Relaxed structures from a DFT study of an N vacancy near the interface of pseudomorphic Al0.25Ga0.75N on GaN(0001)

They can include metastable forms and reference structures, such as a clean host or a free molecule. Learned potentials proposed many of the starting structures, and made any amorphous part.

A periodic cell (Al40Ga280N319, net moment 1 μB), relaxed in HSE06:
639
Lattice="12.7344 11.0283 0 -12.7344 11.0283 0 0 0 25.7721" pbc="T T T"
N -0.001 1.841 0.712
N -4.778 4.595 0.714
N -1.591 4.594 0.712
N 1.589 4.594 0.711
N 4.777 4.594 0.709
N -6.368 7.353 0.669
N -3.185 7.354 0.712
N -0.001 7.352 0.666
N 3.183 7.355 0.709
N 6.367 7.353 0.665
N -11.142 10.109 0.712
N -7.962 10.108 0.712
N -4.775 10.108 0.712
N -1.595 10.108 0.711
N 1.592 10.109 0.71
N 4.773 10.109 0.711
N 7.96 10.109 0.713
N 11.14 10.109 0.713
N -9.552 12.866 0.666
N -6.368 12.868 0.71
N -3.185 12.866 0.667
N -0.001 12.869 0.711
N 3.182 12.867 0.668
N 6.366 12.869 0.714
N 9.55 12.867 0.669
N -4.778 15.622 0.71
N -1.591 15.623 0.712
N 1.589 15.623 0.713
N 4.776 15.623 0.714
N -3.184 18.383 0.712
N -0.001 18.381 0.669
N 3.183 18.383 0.713
Ga -3.184 3.671 1.337
Ga -0.001 3.677 1.348
Ga 3.183 3.671 1.333
Ga -4.781 6.436 1.337
Ga -1.588 6.436 1.335
Ga 1.586 6.437 1.333
Ga 4.78 6.436 1.332
Ga -9.552 9.191 1.35
Ga -6.368 9.185 1.336
Ga -3.184 9.19 1.349
Ga -0.001 9.185 1.334
Ga 3.183 9.191 1.346
Ga 6.366 9.185 1.334
Ga 9.55 9.191 1.35
Ga -11.139 11.95 1.335
Ga -7.964 11.95 1.335
Ga -4.771 11.95 1.335
Ga -1.598 11.95 1.335
Ga 1.595 11.95 1.335
Ga 4.77 11.951 1.335
Ga 7.963 11.951 1.337
Ga 11.137 11.951 1.337
Ga -6.367 14.704 1.346
Ga -3.184 14.699 1.335
Ga -0.001 14.705 1.349
Ga 3.183 14.699 1.336
Ga -4.781 17.465 1.334
Ga -1.588 17.465 1.336
Ga 1.586 17.465 1.337
Ga 4.779 17.465 1.337
Ga -0.001 20.214 1.337
Ga 6.367 14.705 1.351
N -3.183 3.675 3.295
N 0.001 3.678 3.301
N 3.185 3.675 3.291
N -4.776 6.435 3.295
N -1.59 6.435 3.292
N 1.591 6.437 3.291
N 4.779 6.436 3.289
N -9.551 9.192 3.303
N -6.367 9.189 3.294
N -3.183 9.19 3.302
N 0 9.19 3.292
N 3.185 9.193 3.298
N 6.369 9.191 3.292
N 9.553 9.193 3.303
N -11.141 11.95 3.292
N -7.96 11.949 3.292
N -4.772 11.948 3.292
N -1.593 11.949 3.293
N 1.594 11.95 3.292
N 4.775 11.951 3.293
N 7.963 11.951 3.295
N 11.141 11.951 3.295
N -6.365 14.705 3.298
N -3.182 14.703 3.292
N 0.001 14.706 3.301
N 3.184 14.704 3.294
N 6.369 14.707 3.303
N -4.775 17.464 3.292
N -1.589 17.464 3.294
N 1.591 17.464 3.295
N 4.778 17.464 3.295
N 0.001 20.219 3.295
Ga 0.001 1.839 3.93
Ga -4.772 4.597 3.934
Ga -1.592 4.597 3.93
Ga 1.595 4.598 3.927
Ga 4.778 4.597 3.925
Ga -6.366 7.353 3.936
Ga -3.182 7.352 3.932
Ga -0.001 7.354 3.931
Ga 3.186 7.354 3.925
Ga 6.369 7.354 3.931
Ga -11.143 10.112 3.933
Ga -7.957 10.111 3.931
Ga -4.775 10.11 3.931
Ga -1.591 10.111 3.93
Ga 1.591 10.111 3.928
Ga 4.778 10.112 3.928
Ga 7.96 10.112 3.93
Ga 11.145 10.113 3.933
Ga -9.55 12.866 3.931
Ga -6.366 12.866 3.929
Ga -3.183 12.867 3.933
Ga 0 12.867 3.93
Ga 3.184 12.868 3.933
Ga 6.368 12.868 3.931
Ga 9.553 12.869 3.937
Ga -4.773 15.625 3.928
Ga -1.592 15.625 3.93
Ga 1.593 15.626 3.931
Ga 4.775 15.626 3.932
Ga -3.182 18.382 3.93
Ga 0.001 18.383 3.935
Ga 3.184 18.382 3.932
N 0.003 1.841 5.887
N -4.77 4.597 5.892
N -1.588 4.597 5.887
N 1.597 4.599 5.884
N 4.782 4.598 5.88
N -6.364 7.353 5.891
N -3.18 7.352 5.89
N -0.001 7.355 5.886
N 3.19 7.357 5.88
N 6.372 7.356 5.886
N -11.141 10.114 5.891
N -7.957 10.11 5.889
N -4.773 10.109 5.889
N -1.591 10.111 5.887
N 1.593 10.112 5.885
N 4.779 10.114 5.885
N 7.962 10.114 5.887
N 11.146 10.115 5.891
N -9.549 12.865 5.886
N -6.364 12.866 5.886
N -3.182 12.868 5.888
N 0.001 12.868 5.887
N 3.185 12.869 5.889
N 6.37 12.87 5.888
N 9.556 12.87 5.895
N -4.771 15.626 5.885
N -1.589 15.626 5.887
N 1.594 15.627 5.888
N 4.778 15.626 5.889
N -3.18 18.384 5.887
N 0.002 18.385 5.891
N 3.185 18.384 5.89
Ga -3.177 3.681 6.531
Ga 0.004 3.68 6.52
Ga 3.193 3.677 6.511
Ga -4.772 6.435 6.527
Ga -1.589 6.432 6.528
Ga 1.596 6.441 6.511
Ga 4.78 6.436 6.517
Ga -9.55 9.194 6.527
Ga -6.365 9.192 6.526
Ga -3.181 9.19 6.526
Ga 0.002 9.193 6.522
Ga 3.187 9.195 6.519
Ga 6.37 9.194 6.521
Ga 9.554 9.194 6.524
Ga -7.956 11.948 6.523
Ga -4.773 11.947 6.524
Ga -1.59 11.948 6.523
Ga 1.593 11.949 6.523
Ga -11.143 11.952 6.528
Ga 4.778 11.951 6.523
Ga 7.962 11.951 6.525
Ga 11.149 11.953 6.531
Ga -6.362 14.706 6.519
Ga -3.18 14.706 6.522
Ga 0.002 14.706 6.523
Ga 3.186 14.707 6.524
Ga 6.37 14.708 6.526
Ga -4.771 17.464 6.521
Ga -1.589 17.464 6.524
Ga 1.594 17.464 6.525
Ga 4.777 17.464 6.526
Ga 0.003 20.223 6.527
N -3.17 3.683 8.491
N 0.014 3.685 8.477
N 3.201 3.675 8.462
N -4.77 6.435 8.484
N -1.586 6.427 8.487
N 1.599 6.45 8.462
N 4.782 6.437 8.472
N -9.552 9.197 8.486
N -6.365 9.191 8.482
N -3.18 9.186 8.486
N 0.002 9.193 8.478
N 3.188 9.198 8.476
N 6.371 9.195 8.477
N 9.556 9.197 8.483
N -7.955 11.948 8.479
N -4.772 11.945 8.48
N -1.59 11.948 8.479
N 1.593 11.95 8.479
N -11.145 11.957 8.488
N 4.779 11.953 8.479
N 7.963 11.952 8.48
N 11.154 11.959 8.491
N -6.357 14.704 8.477
N -3.178 14.705 8.478
N 0.003 14.707 8.482
N 3.186 14.708 8.48
N 6.372 14.709 8.484
N -4.769 17.465 8.477
N -1.588 17.465 8.48
N 1.594 17.465 8.482
N 4.776 17.466 8.482
N 0.004 20.225 8.484
Ga 0.006 1.859 9.136
Ga -4.767 4.598 9.12
Ga -1.571 4.591 9.136
Ga 1.616 4.609 9.079
Ga 4.786 4.599 9.106
Ga -3.176 7.346 9.125
Ga -6.364 7.353 9.117
Ga 0.004 7.354 9.111
Ga 3.192 7.359 9.106
Ga 6.373 7.356 9.11
Ga -11.144 10.121 9.125
Ga -7.956 10.112 9.118
Ga -4.773 10.108 9.118
Ga -1.588 10.11 9.117
Ga 1.593 10.112 9.114
Ga 4.781 10.116 9.114
Ga 7.961 10.114 9.117
Ga 11.148 10.118 9.12
Ga -9.547 12.869 9.112
Ga -6.363 12.866 9.115
Ga -3.181 12.867 9.114
Ga 0.001 12.867 9.116
Ga 3.185 12.869 9.114
Ga 6.37 12.869 9.117
Ga 9.554 12.87 9.118
Ga -4.768 15.627 9.114
Ga -1.589 15.627 9.116
Ga 1.595 15.627 9.117
Ga 4.777 15.628 9.118
Ga -3.179 18.384 9.116
Ga 0.002 18.386 9.116
Ga 3.184 18.385 9.119
N 1.659 4.633 11.015
N 0.003 1.883 11.111
N -4.763 4.596 11.076
N -1.553 4.577 11.111
N 4.796 4.602 11.062
N -3.17 7.336 11.085
N -6.363 7.351 11.071
N 0.002 7.351 11.066
N 3.201 7.365 11.062
N 6.375 7.357 11.064
N -11.149 10.131 11.085
N -7.956 10.112 11.075
N -4.773 10.104 11.077
N -1.589 10.108 11.074
N 1.59 10.111 11.072
N 4.782 10.118 11.071
N 7.959 10.115 11.073
N 11.149 10.123 11.076
N -9.55 12.868 11.066
N -6.364 12.862 11.073
N -3.182 12.865 11.068
N -0.001 12.864 11.073
N 3.182 12.869 11.068
N 6.368 12.868 11.074
N 9.549 12.868 11.069
N -4.764 15.627 11.071
N -1.591 15.628 11.073
N 1.595 15.629 11.074
N 4.774 15.629 11.075
N -3.179 18.384 11.073
N 0.001 18.388 11.07
N 3.182 18.387 11.078
Ga -3.173 3.67 11.717
Ga 3.21 3.68 11.69
Ga -4.773 6.432 11.716
Ga -1.574 6.416 11.731
Ga 4.786 6.439 11.703
Ga 1.608 6.454 11.69
Ga -9.556 9.202 11.704
Ga -6.367 9.187 11.713
Ga -3.178 9.18 11.703
Ga 0.001 9.185 11.71
Ga 3.189 9.199 11.697
Ga 6.369 9.191 11.71
Ga 9.553 9.197 11.701
Ga -4.771 11.944 11.711
Ga -1.594 11.946 11.711
Ga 1.593 11.949 11.711
Ga -11.149 11.973 11.731
Ga -7.962 11.95 11.711
Ga 4.774 11.953 11.711
Ga 7.959 11.951 11.714
Ga 11.141 11.963 11.716
Ga -6.355 14.704 11.697
Ga -3.179 14.702 11.711
Ga 0.001 14.706 11.7
Ga 3.184 14.705 11.712
Ga 6.37 14.708 11.702
Ga -4.772 17.465 11.709
Ga -1.588 17.466 11.712
Ga 1.589 17.467 11.713
Ga 4.776 17.467 11.713
Ga -0.001 20.225 11.715
Ga 0.102 3.736 11.763
N 3.182 9.191 13.645
N 9.542 9.184 13.649
N -6.364 14.7 13.645
N -0.003 14.702 13.649
N 6.353 14.705 13.65
N -3.22 3.623 13.67
N 3.201 3.64 13.65
N -4.809 6.446 13.676
N -1.54 6.364 13.693
N 1.569 6.465 13.65
N 4.808 6.45 13.664
N -0.008 9.139 13.671
N -9.571 9.213 13.653
N -6.374 9.155 13.674
N -3.178 9.162 13.652
N 6.362 9.153 13.67
N 11.077 11.947 13.67
N -11.177 12.029 13.693
N -8.006 11.966 13.671
N -4.748 11.955 13.672
N -1.626 11.956 13.672
N 1.615 11.959 13.672
N 4.737 11.964 13.672
N 7.971 11.958 13.675
N -3.184 14.665 13.672
N 3.176 14.669 13.672
N -4.807 17.475 13.67
N -1.563 17.479 13.673
N 1.557 17.482 13.673
N 4.797 17.486 13.674
N -0.006 20.188 13.676
Ga 1.556 4.574 14.159
Ga -0.11 1.922 14.329
Ga -1.577 4.459 14.329
Ga -4.793 4.593 14.293
Ga 4.782 4.597 14.283
Ga -3.17 7.316 14.293
Al -0.003 7.329 14.272
Al -6.371 7.353 14.277
Ga 3.189 7.353 14.283
Al 6.367 7.35 14.272
Ga -11.167 10.142 14.293
Ga -7.968 10.112 14.29
Ga -4.772 10.095 14.288
Ga -1.596 10.098 14.289
Ga 1.587 10.1 14.285
Ga 4.77 10.108 14.288
Ga 7.953 10.104 14.29
Ga 11.131 10.1 14.293
Al -9.571 12.876 14.272
Ga -6.374 12.863 14.285
Al -3.187 12.861 14.274
Ga -0.005 12.864 14.288
Al 3.175 12.864 14.274
Ga 6.355 12.868 14.29
Al 9.528 12.856 14.281
Ga -4.777 15.619 14.287
Ga -1.592 15.621 14.289
Ga 1.585 15.624 14.289
Ga 4.766 15.626 14.289
Ga -3.187 18.378 14.289
Al -0.003 18.383 14.276
Ga 3.173 18.396 14.289
N -4.818 4.574 16.25
N 1.525 4.556 16.162
N 4.795 4.574 16.238
N -0.009 7.347 16.165
N 6.361 7.348 16.167
N -6.373 7.35 16.172
N -3.189 7.381 16.247
N 3.176 7.379 16.238
N -11.12 10.093 16.247
N -7.995 10.091 16.246
N -4.749 10.087 16.244
N -1.626 10.087 16.245
N 1.616 10.087 16.242
N 4.738 10.087 16.244
N 7.981 10.087 16.247
N 11.102 10.086 16.249
N -9.56 12.862 16.166
N -6.373 12.898 16.241
N -3.189 12.863 16.169
N -0.006 12.899 16.245
N 3.176 12.864 16.17
N 6.356 12.899 16.248
N 9.537 12.86 16.177
N -4.812 15.602 16.244
N -1.567 15.604 16.245
N 1.555 15.605 16.246
N 4.796 15.606 16.246
N -3.19 18.411 16.246
N -0.006 18.38 16.172
N 3.177 18.417 16.245
N -0.014 1.858 16.283
N -1.583 4.574 16.283
Al -0.016 3.668 16.843
Ga 3.16 3.668 16.817
Ga 1.573 6.417 16.817
Ga 4.776 6.433 16.844
Al -9.558 9.191 16.844
Ga -6.373 9.181 16.849
Al -3.188 9.185 16.843
Ga -0.004 9.176 16.846
Al 3.176 9.183 16.841
Ga 6.359 9.177 16.848
Al 9.542 9.184 16.847
Ga -4.774 11.948 16.846
Ga -1.604 11.947 16.847
Ga 1.592 11.947 16.847
Ga 4.759 11.947 16.849
Ga -7.973 11.952 16.846
Al -6.376 14.701 16.84
Ga -3.189 14.693 16.848
Al -0.006 14.702 16.844
Ga 3.176 14.694 16.849
Al 6.355 14.702 16.848
Ga -4.789 17.461 16.848
Ga -1.59 17.463 16.849
Ga 1.579 17.465 16.849
Ga 4.775 17.466 16.849
Ga -3.205 3.658 16.864
Ga -4.789 6.434 16.852
Ga -1.592 6.436 16.852
Ga -11.141 11.947 16.853
Ga 7.952 11.945 16.853
Ga 11.116 11.941 16.864
Ga -0.007 20.209 16.852
N -0.003 3.675 18.736
N -9.557 9.189 18.737
N -3.189 9.187 18.736
N 3.177 9.185 18.733
N 9.544 9.187 18.74
N -6.374 14.702 18.733
N -0.006 14.702 18.737
N 6.359 14.702 18.74
N -3.195 3.633 18.817
N 3.171 3.64 18.783
N -4.814 6.45 18.808
N 1.553 6.441 18.783
N 4.802 6.449 18.801
N -1.566 6.451 18.81
N -0.004 9.148 18.803
N 6.36 9.149 18.805
N -6.373 9.152 18.806
N -11.115 11.963 18.81
N -7.998 11.966 18.803
N -4.748 11.964 18.803
N -1.629 11.963 18.805
N 1.618 11.963 18.804
N 4.735 11.962 18.806
N 7.982 11.962 18.81
N 11.099 11.961 18.817
N -3.189 14.664 18.805
N 3.177 14.665 18.806
N -4.814 17.477 18.805
N -1.565 17.478 18.806
N 1.554 17.479 18.806
N 4.802 17.479 18.806
N -0.006 20.179 18.808
Ga -0.006 1.843 19.408
Ga -4.792 4.59 19.415
Ga -1.591 4.589 19.408
Ga 1.579 4.588 19.408
Ga 4.772 4.587 19.399
Al -0.003 7.347 19.402
Al 6.361 7.348 19.407
Al -6.373 7.351 19.41
Ga -3.189 7.358 19.412
Ga 3.175 7.353 19.399
Ga -11.141 10.104 19.412
Ga -7.972 10.105 19.409
Ga -4.774 10.103 19.409
Ga -1.603 10.101 19.408
Ga 1.593 10.102 19.407
Ga 4.761 10.101 19.409
Ga 7.958 10.101 19.412
Ga 11.129 10.1 19.415
Al -9.557 12.868 19.402
Ga -6.373 12.872 19.407
Al -3.189 12.863 19.407
Ga -0.005 12.871 19.409
Al 3.177 12.864 19.409
Ga 6.359 12.871 19.412
Al 9.54 12.862 19.418
Ga -4.789 15.616 19.408
Ga -1.591 15.617 19.41
Ga 1.579 15.618 19.41
Ga 4.775 15.618 19.411
Ga -3.19 18.384 19.411
Al -0.005 18.378 19.41
Ga 3.178 18.388 19.41
N -0.002 7.349 21.294
N 6.362 7.35 21.297
N -6.372 7.351 21.3
N -9.555 12.868 21.294
N -3.188 12.864 21.297
N 3.179 12.865 21.299
N 9.544 12.864 21.305
N -0.004 18.379 21.3
N -0.005 1.874 21.368
N -4.814 4.576 21.372
N -1.564 4.574 21.368
N 1.556 4.575 21.365
N 4.802 4.574 21.36
N -3.188 7.388 21.37
N 3.177 7.386 21.36
N -11.115 10.089 21.37
N -7.996 10.09 21.367
N -4.747 10.089 21.367
N -1.628 10.088 21.366
N 1.62 10.089 21.366
N 4.738 10.088 21.367
N 7.986 10.088 21.37
N 11.106 10.088 21.372
N -6.371 12.902 21.366
N -0.004 12.902 21.367
N 6.361 12.902 21.37
N -4.812 15.603 21.366
N -1.564 15.603 21.368
N 1.555 15.604 21.369
N 4.803 15.604 21.37
N -3.188 18.416 21.369
N 3.179 18.417 21.369
Ga -3.188 3.667 21.973
Al -0.004 3.675 21.971
Ga 3.179 3.667 21.97
Ga -4.788 6.437 21.973
Ga -1.587 6.436 21.969
Ga 1.581 6.435 21.97
Ga 4.777 6.435 21.966
Al -9.555 9.189 21.973
Ga -6.372 9.181 21.971
Al -3.187 9.189 21.972
Ga -0.004 9.178 21.968
Al 3.179 9.187 21.969
Ga 6.362 9.179 21.971
Al 9.546 9.188 21.975
Ga -1.603 11.949 21.97
Ga 1.595 11.95 21.971
Ga 4.762 11.949 21.972
Ga 7.96 11.949 21.975
Ga 11.131 11.95 21.973
Ga -11.139 11.952 21.969
Ga -7.971 11.952 21.969
Ga -4.772 11.95 21.97
Al -6.373 14.703 21.968
Ga -3.188 14.694 21.97
Al -0.004 14.703 21.972
Ga 3.179 14.694 21.972
Al 6.362 14.703 21.975
Ga -4.788 17.463 21.97
Ga -1.588 17.464 21.972
Ga 1.58 17.465 21.972
Ga 4.778 17.465 21.973
Ga -0.004 20.208 21.974
N -3.187 3.636 23.93
N 3.181 3.636 23.927
N -0.003 3.676 23.865
N -4.813 6.453 23.93
N -1.56 6.453 23.927
N 1.555 6.452 23.926
N 4.806 6.452 23.924
N -0.003 9.149 23.926
N 6.364 9.15 23.928
N -9.553 9.19 23.867
N -6.37 9.15 23.928
N -3.186 9.19 23.866
N 3.181 9.189 23.863
N 9.548 9.19 23.868
N -11.111 11.967 23.927
N -7.996 11.967 23.926
N -4.744 11.966 23.927
N -1.629 11.966 23.927
N 1.623 11.966 23.928
N 4.738 11.966 23.929
N 7.99 11.966 23.931
N 11.106 11.966 23.93
N -6.37 14.704 23.863
N -3.186 14.664 23.927
N -0.003 14.704 23.866
N 3.181 14.664 23.929
N 6.364 14.704 23.869
N -4.812 17.48 23.927
N -1.56 17.481 23.929
N 1.555 17.481 23.93
N 4.807 17.481 23.93
N -0.003 20.178 23.93
Ga -0.002 1.843 24.53
Ga -4.783 4.592 24.532
Ga -1.59 4.592 24.53
Ga 1.585 4.592 24.529
Ga 4.777 4.592 24.528
Al -6.37 7.352 24.541
Ga -3.186 7.357 24.53
Al -0.003 7.352 24.538
Ga 3.181 7.356 24.528
Al 6.364 7.351 24.537
Ga -11.141 10.107 24.531
Ga -7.966 10.107 24.53
Ga -4.774 10.106 24.53
Ga -1.599 10.106 24.529
Ga 1.593 10.106 24.528
Ga 4.768 10.106 24.529
Ga 7.96 10.106 24.532
Ga 11.136 10.106 24.532
Al -9.553 12.866 24.539
Ga -6.37 12.871 24.528
Al -3.186 12.866 24.539
Ga -0.003 12.871 24.53
Al 3.181 12.866 24.54
Ga 6.364 12.871 24.532
Al 9.548 12.866 24.541
Ga -4.783 15.62 24.529
Ga -1.59 15.62 24.53
Ga 1.585 15.62 24.531
Ga 4.777 15.621 24.532
Ga -3.186 18.385 24.531
Al -0.002 18.38 24.541
Ga 3.181 18.385 24.532
